Relaxed crystal structures

HgZn2S3 (Cc), relaxed in r2SCAN:
{"group": "Cc", "cell": {"a": 6.8, "b": 11.831, "c": 6.774, "beta": 109.03}, "sites": [["Hg", "4a", 0, 0.0872, 0], ["Zn", "4a", 0.0023, 0.417, 0.0054], ["Zn", "4a", 0.0035, 0.2548, 0.507], ["S", "4a", 0.1039, 0.4186, 0.371], ["S", "4a", 0.1389, 0.264, 0.8737], ["S", "4a", 0.142, 0.0959, 0.3987]]}

HgZn2Te3 (Cc), relaxed in r2SCAN:
{"group": "Cc", "cell": {"a": 7.659, "b": 13.297, "c": 7.653, "beta": 109.27}, "sites": [["Hg", "4a", 0, 0.0867, 0], ["Zn", "4a", 0.0019, 0.4171, 0.0016], ["Zn", "4a", 0.002, 0.2539, 0.5027], ["Te", "4a", 0.1088, 0.418, 0.3691], ["Te", "4a", 0.1343, 0.2604, 0.8711], ["Te", "4a", 0.1373, 0.0925, 0.3913]]}
